Relaxed crystal structures

Li7W5O16 (P1), relaxed in r2SCAN+U:
{"group": "P1", "cell": {"a": 6.007, "b": 6.035, "c": 12.086, "alpha": 59, "beta": 58.59, "gamma": 57.96}, "sites": [["Li", "1a", 0, 0, 0], ["Li", "1a", 0.006, 0.0175, 0.4965], ["Li", "1a", 0.0411, 0.5179, 0.4893], ["Li", "1a", 0.3964, 0.3825, 0.2045], ["Li", "1a", 0.3764, 0.3902, 0.6837], ["Li", "1a", 0.6488, 0.6347, 0.3013], ["Li", "1a", 0.6281, 0.659, 0.8032], ["W", "1a", 0.475, 0.0276, 0.0078], ["W", "1a", 0.0363, 0.4867, -0.0007], ["W", "1a", 0.0664, 0.0098, 0.2322], ["W", "1a", 0.5454, -0.01, 0.4818], ["W", "1a", 0.0001, 0.0427, 0.7369], ["O", "1a", 0.2653, 0.2839, 0.1299], ["O", "1a", 0.2718, 0.2309, 0.4026], ["O", "1a", 0.266, 0.7781, 0.115], ["O", "1a", 0.7961, 0.2568, 0.1292], ["O", "1a", 0.7783, 0.7805, 0.3673], ["O", "1a", 0.759, 0.7673, 0.1007], ["O", "1a", 0.7541, 0.228, 0.3749], ["O", "1a", 0.2415, 0.7863, 0.3578], ["O", "1a", 0.2426, 0.2326, 0.6304], ["O", "1a", 0.2541, 0.2531, 0.8814], ["O", "1a", 0.2627, 0.7981, 0.6247], ["O", "1a", 0.7763, 0.2276, 0.639], ["O", "1a", 0.7793, 0.774, 0.8766], ["O", "1a", 0.7342, 0.79, 0.604], ["O", "1a", 0.7591, 0.2271, 0.8711], ["O", "1a", 0.2181, 0.7606, 0.8714]]}
